Relaxed surfaces of YNiSi3 (Cmmm)

Miller indices refer to the conventional cell with roughly a = 3.9 Å, b = 20.9 Å, c = 3.9 Å. A slab's termination, or an adsorbate's site, needn't be the most stable one. Unless it was free, the lattice is the bulk crystal's, which may come from another functional.

A (131) slab with H added as an adsorbate (1 H, 6 Ni, 18 Si and 6 Y atoms), relaxed in RPBE with the first 16 atoms held:
31
Lattice="5.628 0 0 -1.4299 11.3922 0 0 0 21.4185" pbc="T T F"
Si 4.27 8.15 6.49
Ni 2.765 4.317 6.637
Si 1.558 0.462 6.799
Si 3.996 0.471 6.862
Y -0.076 5.469 6.878
Y 1.365 9.197 6.936
Si 1.195 2.784 7.016
Si 4.351 2.79 7.036
Si 2.737 6.488 7.071
Ni 4.166 10.301 7.151
Ni -0.01 3.194 9.038
Si 1.384 7.122 9.048
Si -0.162 10.77 9.145
Si 2.924 10.762 9.172
Y 2.807 4.356 9.374
Y 4.19 8.078 9.545
Si 1.533 1.672 9.764
Si 4.071 1.675 9.758
Si -0.001 5.324 9.864
Ni 1.38 9.236 9.883
Ni 2.811 2.156 11.775
Si 4.291 5.971 11.845
Si 2.632 9.717 11.802
Si 0.099 9.646 11.865
Y 0.008 3.264 11.983
Si 1.218 0.589 12.1
Si 4.414 0.621 12.1
Y 1.442 6.983 12.08
Si 2.737 4.311 12.428
Ni 4.106 8.146 12.44
H 3.026 7.742 13.482

A (131) slab with H added as an adsorbate (1 H, 6 Ni, 18 Si and 6 Y atoms), relaxed in RPBE with the first 16 atoms held:
31
Lattice="5.628 0 0 -1.4299 11.3922 0 0 0 21.4185" pbc="T T F"
Si 4.27 8.15 6.49
Ni 2.765 4.317 6.637
Si 1.558 0.462 6.799
Si 3.996 0.471 6.862
Y -0.076 5.469 6.878
Y 1.365 9.197 6.936
Si 1.195 2.784 7.016
Si 4.351 2.79 7.036
Si 2.737 6.488 7.071
Ni 4.166 10.301 7.151
Ni -0.01 3.194 9.038
Si 1.384 7.122 9.048
Si -0.162 10.77 9.145
Si 2.924 10.762 9.172
Y 2.807 4.356 9.374
Y 4.19 8.078 9.545
Si 1.56 1.673 9.754
Si 4.081 1.662 9.76
Si -0.021 5.315 9.868
Ni 1.374 9.243 9.874
Ni 2.761 2.12 11.743
Si 4.229 5.947 11.82
Si 0.148 9.673 11.866
Si 2.633 9.652 11.857
Y -0.023 3.256 11.969
Y 1.424 6.969 12.042
Si 4.394 0.581 12.056
Ni 4.221 8.119 12.274
Si 2.729 4.26 12.43
Si 1.271 0.549 12.511
H 1.254 0.502 14.03

A (131) slab with H added as an adsorbate (1 H, 6 Ni, 18 Si and 6 Y atoms), relaxed in RPBE with the first 16 atoms held:
31
Lattice="5.628 0 0 -1.4299 11.3922 0 0 0 21.4185" pbc="T T F"
Si 4.27 8.15 6.49
Ni 2.765 4.317 6.637
Si 1.558 0.462 6.799
Si 3.996 0.471 6.862
Y -0.076 5.469 6.878
Y 1.365 9.197 6.936
Si 1.195 2.784 7.016
Si 4.351 2.79 7.036
Si 2.737 6.488 7.071
Ni 4.166 10.301 7.151
Ni -0.01 3.194 9.038
Si 1.384 7.122 9.048
Si -0.162 10.77 9.145
Si 2.924 10.762 9.172
Y 2.807 4.356 9.374
Y 4.19 8.078 9.545
Si 4.075 1.669 9.747
Si 1.537 1.66 9.763
Si -0.012 5.312 9.878
Ni 1.384 9.244 9.877
Ni 2.854 2.11 11.779
Si 4.33 5.979 11.87
Si 0.186 9.645 11.898
Si 2.657 9.642 11.873
Y 0.053 3.216 11.962
Y 1.476 6.977 12.007
Si 1.256 0.569 12.132
Si 4.457 0.561 12.071
Ni 4.243 8.128 12.318
Si 2.857 4.236 12.366
H 1.785 4.93 13.308

A (131) slab with CH3 added as an adsorbate (1 C, 3 H, 6 Ni, 18 Si and 6 Y atoms), relaxed in RPBE with the first 16 atoms held:
34
Lattice="5.628 0 0 -1.4299 11.3922 0 0 0 21.4185" pbc="T T F"
Si 4.27 8.15 6.49
Ni 2.765 4.317 6.637
Si 1.558 0.462 6.799
Si 3.996 0.471 6.862
Y -0.076 5.469 6.878
Y 1.365 9.197 6.936
Si 1.195 2.784 7.016
Si 4.351 2.79 7.036
Si 2.737 6.488 7.071
Ni 4.166 10.301 7.151
Ni -0.01 3.194 9.038
Si 1.384 7.122 9.048
Si -0.162 10.77 9.145
Si 2.924 10.762 9.172
Y 2.807 4.356 9.374
Y 4.19 8.078 9.545
Si 1.552 1.669 9.766
Si 4.081 1.663 9.766
Si -0.024 5.317 9.866
Ni 1.376 9.243 9.875
Ni 2.752 2.11 11.745
Si 4.237 5.949 11.838
Si 0.142 9.688 11.853
Si 2.634 9.658 11.857
Y -0.017 3.252 11.961
Y 1.428 6.97 12.039
Si 4.411 0.588 12.054
Ni 4.222 8.125 12.269
Si 2.732 4.253 12.428
Si 1.288 0.549 12.597
C 1.301 0.485 14.533
H 2.301 0.177 14.873
H -0.868 11.155 14.91
H 1.085 1.47 14.974

A (131) slab with CH3 added as an adsorbate (1 C, 3 H, 6 Ni, 18 Si and 6 Y atoms), relaxed in RPBE with the first 16 atoms held:
34
Lattice="5.628 0 0 -1.4299 11.3922 0 0 0 21.4185" pbc="T T F"
Si 4.27 8.15 6.49
Ni 2.765 4.317 6.637
Si 1.558 0.462 6.799
Si 3.996 0.471 6.862
Y -0.076 5.469 6.878
Y 1.365 9.197 6.936
Si 1.195 2.784 7.016
Si 4.351 2.79 7.036
Si 2.737 6.488 7.071
Ni 4.166 10.301 7.151
Ni -0.01 3.194 9.038
Si 1.384 7.122 9.048
Si -0.162 10.77 9.145
Si 2.924 10.762 9.172
Y 2.807 4.356 9.374
Y 4.19 8.078 9.545
Si 1.535 1.672 9.759
Si 4.075 1.674 9.759
Si -0.002 5.324 9.867
Ni 1.369 9.233 9.883
Ni 2.81 2.152 11.771
Si 4.303 5.99 11.825
Si 2.66 9.729 11.751
Si 0.076 9.631 11.858
Y 0.014 3.267 11.982
Si 1.218 0.581 12.086
Si 4.418 0.626 12.098
Y 1.473 7.008 12.129
Si 2.755 4.31 12.413
Ni 4.067 8.151 12.53
C 2.951 7.743 14.211
H 1.914 8.12 14.36
H 3.023 6.716 14.599
H 3.56 8.396 14.856

A (131) slab (6 Ni, 18 Si and 6 Y atoms), relaxed in RPBE with the first 16 atoms held:
30
Lattice="5.628 0 0 -1.4299 11.3922 0 0 0 21.4185" pbc="T T F"
Si 4.27 8.15 6.49
Ni 2.765 4.317 6.637
Si 1.558 0.462 6.799
Si 3.996 0.471 6.862
Y -0.076 5.469 6.878
Y 1.365 9.197 6.936
Si 1.195 2.784 7.016
Si 4.351 2.79 7.036
Si 2.737 6.488 7.071
Ni 4.166 10.301 7.151
Ni -0.01 3.194 9.038
Si 1.384 7.122 9.048
Si -0.162 10.77 9.145
Si 2.924 10.762 9.172
Y 2.807 4.356 9.374
Y 4.19 8.078 9.545
Si 4.071 1.671 9.746
Si 1.532 1.667 9.775
Si -0.014 5.315 9.871
Ni 1.378 9.241 9.881
Ni 2.836 2.135 11.771
Si 4.259 5.945 11.848
Si 2.652 9.643 11.876
Si 0.175 9.656 11.901
Y 0.005 3.239 11.981
Y 1.444 6.967 12.04
Si 1.245 0.583 12.119
Si 4.436 0.571 12.054
Ni 4.236 8.116 12.281
Si 2.726 4.285 12.428
